Relaxed structures from a DFT study of an O vacancy holding one H in amorphous In-Ga-Zn oxide (In:Ga:Zn = 1:3:2)

They can include metastable forms and reference structures, such as a clean host or a free molecule. Learned potentials proposed many of the starting structures, and made any amorphous part.

A periodic cell (Ga36HIn12O95Zn24, charge +1), relaxed in r2SCAN:
168
Lattice="12.777 0 0 0 12.777 0 0 0 12.777" pbc="T T T"
O 7.411 0.852 0.019
O 10.214 9.123 0.029
O 2.791 7.214 0.269
O 0.571 9.508 0.267
O 10.33 1.204 0.358
Ga 6.825 2.588 0.358
O 8.729 11.33 0.36
O 0.616 12.693 0.398
O 5.18 8.394 0.72
Ga 2.407 5.133 0.781
O 3.628 0.922 1.071
O 3.157 10.178 1.134
O 1.435 3.244 1.164
Zn 8.299 5.16 1.172
Zn 1.284 11.023 1.214
O 9.814 6.377 1.264
O 5.801 11.42 1.302
Ga 7.401 12.294 1.299
Zn 1.711 1.118 1.494
In 11.792 5.903 1.501
Ga 6.816 7.891 1.571
Ga 3.51 8.447 1.557
O 6.681 6.032 1.668
Zn 11.478 0.474 1.831
O 3.822 4.677 1.844
Zn 4.275 2.73 1.861
O 1.057 5.84 1.872
In 9.722 10.019 1.893
O 6.256 2.587 2.132
O 11.427 11.327 2.138
In 4.04 11.892 2.345
O 8.744 3.743 2.405
O 8.024 8.993 2.574
Ga 0.45 3.365 2.746
O 0.275 1.533 2.795
O 1.928 12.085 2.872
O 8.102 12.045 2.978
In 5.057 5.868 3.075
O 3.355 7.506 3.09
O 11.082 8.867 3.13
O 10.351 1.126 3.307
O 11.484 3.991 3.343
Ga 9.991 2.847 3.37
Ga 7.248 3.407 3.438
O 6.004 7.79 3.518
O 3.412 2.372 3.68
Ga 11.827 10.479 3.724
O 5.284 0.012 3.789
O 3.84 10.352 3.816
In 1.666 6.474 3.865
O 12.275 6.562 3.868
O 1.182 4.266 4.177
Ga 6.734 11.797 4.168
Zn 1.084 0.758 4.348
O 6.183 4.559 4.326
Ga 7.508 8.584 4.376
Zn 4.513 8.714 4.376
O 0.637 10.225 4.548
Ga 2.319 11.03 4.536
Ga 10.896 7.739 4.587
Zn 9.482 12.763 4.567
O 8.559 2.75 4.742
Ga 2.938 3.795 4.683
O 3.603 5.498 4.844
O 10.426 11.064 4.815
Zn 4.226 1.111 4.938
Ga 11.857 5.069 4.938
O 6.664 10.157 5.088
O 9.175 8.444 5.221
O 10.261 6.034 5.282
O 2.564 0.007 5.421
O 7.587 12.546 5.681
O 12.758 1.396 5.824
O 1.543 7.237 5.803
H 10.339 0.518 6.046
O 7.135 7.241 5.986
Zn 6.325 5.303 6.053
Zn 0.766 9 6.143
O 4.437 8.153 6.206
O 11.486 8.692 6.184
O 5.386 1.984 6.295
Ga 10.074 9.996 6.262
O 2.556 3.254 6.412
Ga 8.944 6.703 6.447
O 2.524 10.401 6.356
Ga 8.521 3.3 6.456
O 12.414 4.334 6.548
Ga 0.762 2.809 6.659
O 8.141 4.965 6.827
Ga 6.779 0.961 6.873
In 3.195 6.452 6.858
Ga 6.94 10.897 6.872
Ga 11.643 0.289 7.015
Ga 2.285 12.158 7.243
Ga 5.978 7.882 7.263
O 8.584 10.286 7.363
Zn 4.025 2.588 7.522
Ga 3.732 9.544 7.471
O 8.149 1.974 7.58
O 5.181 5.79 7.553
O 10.955 11.259 7.712
O 0.496 12.176 7.675
O 5.697 9.746 7.779
O 9.581 7.319 8.017
O 6.303 12.342 7.983
O 3.222 0.8 8.101
O 0.574 9.142 8.112
Zn 11.338 8.072 8.222
Zn 0.222 5.062 8.288
O 10.915 1.366 8.385
O 3.105 8.092 8.402
O 0.732 2.495 8.468
O 2.045 5.742 8.567
Ga 12.554 10.726 8.694
O 3.333 11.031 8.663
Ga 1.39 7.632 9.024
O 6.507 7.612 9.025
Zn 4.634 12.465 8.995
Zn 9.115 1.467 9.23
O 12.436 6.764 9.169
Ga 5.852 5.891 9.342
In 9.467 10.784 9.252
Zn 2.253 1.849 9.425
O 3.997 3.295 9.367
Ga 11.845 2.477 9.462
Zn 8.499 7.297 9.615
O 11.222 9.582 9.682
O 7.508 5.29 9.789
Zn 6.208 9.487 9.804
O 12.404 4.17 9.998
Zn 3.011 4.947 10.112
O 8.29 9.315 10.109
O 7.03 2.359 10.186
O 9.803 3.011 10.347
O 8.817 12.619 10.344
In 2.556 10.227 10.444
O 0.646 11.269 10.356
O 4.937 0.739 10.64
Ga 5.238 2.624 10.563
Ga 8.127 3.814 10.587
O 4.62 5.88 10.665
O 1.501 8.417 10.712
In 11.572 5.783 10.941
O 4.422 9.149 10.855
Zn 6.868 0.141 10.963
O 12.34 1.633 11.039
O 9.7 6.594 11.037
O 6.468 10.991 11.172
O 2.249 1.761 11.31
O 11.14 11.744 11.531
Ga 12.767 12.674 11.465
Zn 4.42 7.416 11.737
In 11.815 9.751 11.674
O 3.32 11.661 11.746
O 1.97 4.859 11.771
In 0.671 3.216 11.94
Zn 8.015 9.886 11.938
Ga 3.564 0.678 11.988
Ga 9.643 12.652 12.104
O 5.18 2.91 12.368
Zn 10.203 2.951 12.375
Ga 1.169 7.857 12.444
O 8.184 3.747 12.497
O 12.336 7.001 12.457
In 4.913 10.418 12.482
Ga 9.434 7.479 12.609
O 11.625 4.268 12.729
O 7.7 8.104 12.695

A periodic cell (Ga36HIn12O95Zn24, charge +1), relaxed in HSE06:
168
Lattice="12.777 0 0 0 12.777 0 0 0 12.777" pbc="T T T"
O 7.406 0.842 0.034
O 10.242 9.108 0.044
O 2.789 7.213 0.249
O 0.567 9.498 0.241
O 10.33 1.194 0.349
Ga 6.821 2.577 0.366
O 8.733 11.319 0.361
O 0.65 12.676 0.381
O 5.189 8.389 0.714
Ga 2.389 5.126 0.79
O 3.622 0.911 1.074
O 3.17 10.156 1.136
O 1.396 3.254 1.184
Zn 8.304 5.162 1.18
O 9.842 6.361 1.235
Zn 1.326 11.011 1.171
O 5.789 11.418 1.287
Ga 7.397 12.273 1.296
In 11.813 5.888 1.424
Zn 1.705 1.088 1.522
Ga 3.519 8.424 1.539
Ga 6.82 7.892 1.573
O 6.685 6.04 1.677
O 3.816 4.687 1.838
Zn 11.427 0.471 1.858
Zn 4.28 2.731 1.856
O 1.046 5.882 1.858
In 9.729 9.993 1.888
O 6.264 2.597 2.138
O 11.387 11.327 2.157
In 4.044 11.875 2.346
O 8.743 3.767 2.437
O 8.03 8.99 2.576
O 0.263 1.512 2.811
Ga 0.431 3.34 2.773
O 1.947 12.076 2.858
O 8.081 12.043 2.974
In 5.053 5.872 3.062
O 3.355 7.487 3.071
O 11.079 8.873 3.147
O 10.315 1.143 3.322
Ga 9.972 2.862 3.408
Ga 7.239 3.426 3.444
O 11.484 3.965 3.391
O 6.007 7.792 3.519
O 3.429 2.39 3.679
Ga 11.816 10.483 3.733
O 3.831 10.341 3.812
O 5.27 12.765 3.794
In 1.661 6.475 3.862
O 12.286 6.563 3.902
O 1.196 4.275 4.154
Ga 6.733 11.803 4.173
O 6.171 4.578 4.319
Zn 1.061 0.744 4.371
Ga 7.507 8.592 4.377
Zn 4.5 8.7 4.366
Ga 2.321 11.034 4.529
Ga 10.902 7.738 4.595
O 0.629 10.26 4.556
Zn 9.474 12.759 4.578
Ga 2.939 3.805 4.678
O 8.54 2.776 4.762
O 10.435 11.075 4.837
Zn 4.227 1.117 4.925
Ga 11.85 5.077 4.946
O 3.597 5.504 4.851
O 6.675 10.166 5.093
O 9.174 8.45 5.219
O 10.259 6.042 5.29
O 2.555 0.007 5.413
O 7.587 12.554 5.678
O 12.752 1.399 5.844
O 1.572 7.265 5.781
Zn 6.329 5.335 6.039
O 7.142 7.258 5.992
H 10.332 0.526 6.075
Zn 0.765 9.011 6.136
O 4.444 8.164 6.206
O 11.48 8.699 6.185
O 5.389 1.97 6.3
Ga 10.068 9.992 6.259
O 2.554 3.234 6.392
Ga 8.945 6.713 6.448
O 2.535 10.415 6.353
Ga 8.499 3.309 6.476
O 12.433 4.341 6.541
Ga 0.764 2.811 6.662
O 8.136 4.977 6.823
In 3.198 6.475 6.849
Ga 6.781 0.955 6.875
Ga 6.943 10.892 6.873
Ga 11.642 0.286 7.029
Ga 2.281 12.156 7.234
Ga 5.974 7.881 7.267
O 8.593 10.306 7.364
Zn 4.016 2.576 7.514
O 5.183 5.82 7.548
Ga 3.736 9.551 7.463
O 8.141 1.976 7.588
O 10.957 11.265 7.734
O 0.496 12.173 7.67
O 5.7 9.743 7.779
O 9.585 7.331 8.011
O 6.298 12.334 7.969
O 3.22 0.788 8.095
O 0.565 9.148 8.107
Zn 11.345 8.082 8.225
Zn 0.235 5.071 8.283
O 10.93 1.379 8.393
O 3.099 8.101 8.38
O 0.755 2.506 8.47
O 2.056 5.756 8.557
Ga 12.557 10.731 8.699
O 3.335 11.025 8.663
Ga 1.394 7.643 9.012
O 6.518 7.613 9.024
Zn 4.633 12.464 8.989
Zn 9.134 1.47 9.237
O 12.447 6.77 9.16
In 9.473 10.783 9.249
Ga 5.858 5.897 9.336
Zn 2.272 1.844 9.431
O 3.992 3.274 9.372
Ga 11.884 2.471 9.456
Zn 8.505 7.306 9.608
O 11.226 9.592 9.695
O 7.494 5.272 9.795
Zn 6.207 9.489 9.801
O 12.384 4.174 9.975
Zn 3.015 4.945 10.109
O 8.296 9.331 10.108
O 7.006 2.347 10.204
O 0.655 11.283 10.345
O 8.831 12.609 10.348
O 9.773 3.013 10.357
In 2.56 10.235 10.434
Ga 5.219 2.603 10.58
Ga 8.099 3.8 10.603
O 4.62 5.883 10.646
O 4.919 0.722 10.653
O 1.529 8.424 10.695
In 11.565 5.784 10.905
O 4.423 9.155 10.854
Zn 6.868 0.139 10.98
O 12.353 1.638 11.041
O 9.712 6.606 11.028
O 6.46 10.987 11.182
O 2.244 1.748 11.317
O 11.157 11.748 11.542
Ga 0.003 12.677 11.467
Zn 4.411 7.417 11.721
In 11.808 9.766 11.677
O 1.98 4.827 11.78
O 3.309 11.641 11.757
Zn 8.002 9.887 11.936
Ga 3.545 0.657 11.999
In 0.675 3.206 11.955
Ga 9.649 12.636 12.106
O 5.18 2.9 12.378
Zn 10.2 2.94 12.355
O 12.359 6.978 12.409
Ga 1.174 7.859 12.415
O 8.17 3.74 12.51
In 4.905 10.411 12.479
Ga 9.446 7.479 12.601
O 11.631 4.26 12.704
O 7.721 8.108 12.708
